Relaxed structures: P4/nmm BiOCl(001) on Fd-3m ZnAl2O4(100)

2 cells of BiOCl(001) on 1 of ZnAl2O4(100), with [1-10] along [011]; the film is strained by +3.5% and +3.5% in the plane and −5.0% along its normal. The learned potential PET-MAD placed the film on the substrate, for up to three pairs of terminations. DFT then relaxed up to 6 Å on each side of the interface, with the rest of the substrate held and the rest of the film rigid, and the same atoms of each slab alone.

The interface (18 Al, 12 Bi, 12 Cl, 48 O and 9 Zn atoms), relaxed in r2SCAN+rVV10:
99
Lattice="5.7 0 0 0 5.7 0 0 0 51.84" pbc="T T F"
O 1.222 3.282 6.557
O 4.199 5.044 7.049
Al 5.586 4.091 7.138
Zn 2.373 2.898 7.945
Al 4.188 5.674 8.771
O 5.65 1.139 8.852
O 0.074 4.367 8.912
O 2.756 1.27 8.978
O 2.735 4.435 9.139
Al 1.321 0.015 9.198
Zn 5.686 2.701 9.98
O 4.08 0.008 10.841
O 1.575 0.033 10.986
Al 2.866 1.433 11.003
Al 2.852 4.278 11.004
O 1.579 2.838 11.111
O 4.114 2.848 11.103
Zn 5.621 0 12.018
O 2.85 1.587 12.902
O 2.85 4.113 12.902
Al 1.425 2.85 13.017
Al 4.275 2.85 13.017
O 0 1.587 13.131
O 0 4.113 13.131
Zn 2.85 0 14.024
O 1.263 2.85 14.918
O 4.437 2.85 14.918
Al 0 1.425 15.032
Al 0 4.275 15.032
O 1.263 0 15.146
O 4.437 0 15.146
Zn 2.85 2.85 16.04
O 0 1.263 16.933
O 0 4.437 16.933
Al 1.425 0 17.047
Al 4.275 0 17.047
O 2.85 1.263 17.162
O 2.85 4.437 17.162
Zn 0 2.85 18.055
O 1.587 0 18.948
O 4.113 0 18.948
Al 2.85 1.425 19.063
Al 2.85 4.275 19.063
O 1.587 2.85 19.177
O 4.113 2.85 19.177
Zn 0.001 5.629 20.07
O 2.856 1.582 20.965
O 2.851 4.113 20.977
O 5.69 1.58 21.104
Al 1.429 2.852 21.084
Al 4.272 2.861 21.072
O 0.003 4.077 21.234
Zn 2.952 5.696 22.103
Al 5.669 1.327 22.902
O 1.264 2.747 22.98
O 4.428 2.765 23.043
O 1.299 0.043 23.196
O 4.537 5.662 23.157
Al 5.664 4.206 23.263
Zn 2.83 2.497 24.135
O 0.434 4.238 25.033
Al 1.557 5.546 24.961
O 2.695 1.068 25.347
Cl 3.143 4 26.147
Cl 5.675 1.259 26.238
Bi 0.161 4.001 27.639
Bi 3.057 1.213 27.665
O 1.596 2.634 28.824
O 1.601 5.448 28.795
O 4.474 5.433 28.842
O 4.479 2.647 28.857
Bi 0.207 1.165 30.027
Bi 3.038 4.054 30.043
Cl 3.031 1.196 31.315
Cl 0.181 4.046 31.315
Cl 0.182 1.198 33.347
Cl 3.032 4.048 33.347
Bi 3.029 1.196 34.625
Bi 0.179 4.046 34.625
O 1.605 2.62 35.826
O 4.455 2.62 35.824
O 1.605 5.47 35.824
O 4.455 5.471 35.826
Bi 0.184 1.198 37.025
Bi 3.034 4.048 37.025
Cl 3.031 1.196 38.299
Cl 0.181 4.046 38.299
Cl 0.182 1.198 40.33
Cl 3.032 4.048 40.33
Bi 3.02 1.206 41.621
Bi 0.17 4.056 41.621
O 1.601 2.625 42.811
O 4.448 2.626 42.809
O 1.598 5.476 42.809
O 4.451 5.475 42.811
Bi 0.175 1.209 44.006
Bi 3.025 4.059 44.006
Cl 3.025 1.202 45.326
Cl 0.175 4.052 45.326

The strained slab of P4/nmm BiOCl(001) alone (12 Bi, 12 Cl and 12 O atoms), relaxed in r2SCAN+rVV10:
36
Lattice="5.7 0 0 0 5.7 0 0 0 33.6" pbc="T T F"
Cl 0.23 1.192 7.295
Cl 3.087 4.035 7.294
Bi 2.95 1.222 8.618
Bi 0.095 4.068 8.618
O 1.588 2.626 9.817
O 4.438 2.632 9.813
O 1.588 5.483 9.815
O 4.438 5.476 9.816
Bi 0.131 1.213 11.005
Bi 2.977 4.068 11.006
Cl 3.039 1.196 12.295
Cl 0.189 4.046 12.295
Cl 0.189 1.198 14.326
Cl 3.039 4.048 14.326
Bi 3.037 1.197 15.605
Bi 0.187 4.047 15.605
O 1.612 2.621 16.806
O 4.462 2.621 16.803
O 1.612 5.471 16.803
O 4.463 5.471 16.806
Bi 0.192 1.199 18.004
Bi 3.042 4.049 18.004
Cl 3.039 1.196 19.278
Cl 0.189 4.046 19.278
Cl 0.189 1.198 21.31
Cl 3.039 4.048 21.31
Bi 3.028 1.207 22.601
Bi 0.178 4.057 22.601
O 1.609 2.626 23.791
O 4.456 2.626 23.788
O 1.606 5.476 23.788
O 4.459 5.476 23.791
Bi 0.183 1.209 24.986
Bi 3.033 4.059 24.986
Cl 3.033 1.203 26.306
Cl 0.183 4.053 26.306

The interface (18 Al, 12 Bi, 12 Cl, 48 O and 9 Zn atoms), relaxed in r2SCAN+rVV10:
99
Lattice="5.7 0 0 0 5.7 0 0 0 51.84" pbc="T T F"
O 1.256 3.025 6.582
O 4.095 4.468 7.092
Al 5.627 3.745 7.258
Zn 2.728 3.066 7.723
O 5.605 1.133 8.76
Al 4.187 5.597 8.819
O 2.794 1.261 8.904
O 0.087 4.39 8.916
Al 1.339 0.062 9.131
O 2.712 4.457 9.148
Zn 5.699 2.673 9.967
O 4.083 0.008 10.824
O 1.557 0.072 10.935
Al 2.865 1.448 10.949
Al 2.824 4.289 10.986
O 1.567 2.847 11.094
O 4.112 2.855 11.075
Zn 5.629 0.003 11.995
O 2.85 1.587 12.876
O 2.85 4.113 12.876
Al 1.425 2.85 12.99
Al 4.275 2.85 12.99
O 0 1.587 13.105
O 0 4.113 13.105
Zn 2.85 0 13.998
O 1.263 2.85 14.891
O 4.437 2.85 14.891
Al 0 1.425 15.005
Al 0 4.275 15.005
O 1.263 0 15.12
O 4.437 0 15.12
Zn 2.85 2.85 16.013
O 0 1.263 16.906
O 0 4.437 16.906
Al 1.425 0 17.021
Al 4.275 0 17.021
O 2.85 1.263 17.135
O 2.85 4.437 17.135
Zn 0 2.85 18.028
O 1.587 0 18.922
O 4.113 0 18.922
Al 2.85 1.425 19.036
Al 2.85 4.275 19.036
O 1.587 2.85 19.151
O 4.113 2.85 19.151
Zn 0.001 0.071 20.043
O 2.856 4.118 20.939
O 2.851 1.587 20.95
Al 4.272 2.839 21.046
Al 1.429 2.849 21.057
O 5.69 4.121 21.078
O 0.004 1.623 21.208
Zn 2.952 0.005 22.076
Al 5.669 4.373 22.876
O 4.428 2.936 23.017
O 1.264 2.954 22.953
O 4.537 0.038 23.13
Al 5.664 1.495 23.237
O 1.299 5.657 23.17
Zn 2.83 3.204 24.109
Al 1.557 0.154 24.935
O 0.434 1.462 25.007
O 2.695 4.633 25.32
Cl 3.142 1.701 26.121
Cl 5.674 4.442 26.213
Bi 0.16 1.7 27.613
Bi 3.056 4.487 27.638
O 1.599 0.252 28.769
O 4.474 0.267 28.816
O 1.595 3.067 28.798
O 4.477 3.053 28.831
Bi 3.036 1.646 30.017
Bi 0.205 4.535 30.001
Cl 0.181 1.654 31.29
Cl 3.031 4.504 31.29
Cl 3.031 1.656 33.321
Cl 0.181 4.506 33.321
Bi 0.178 1.655 34.599
Bi 3.028 4.505 34.599
O 1.604 0.229 35.801
O 4.454 0.228 35.798
O 1.604 3.078 35.798
O 4.454 3.079 35.801
Bi 3.033 1.656 36.999
Bi 0.183 4.506 36.999
Cl 0.181 1.654 38.273
Cl 3.031 4.504 38.273
Cl 3.031 1.656 40.305
Cl 0.181 4.506 40.305
Bi 0.169 1.665 41.596
Bi 3.019 4.515 41.596
O 1.601 0.234 42.786
O 4.447 0.234 42.783
O 1.598 3.084 42.783
O 4.45 3.083 42.786
Bi 3.024 1.667 43.981
Bi 0.174 4.517 43.981
Cl 0.175 1.66 45.301
Cl 3.025 4.51 45.301
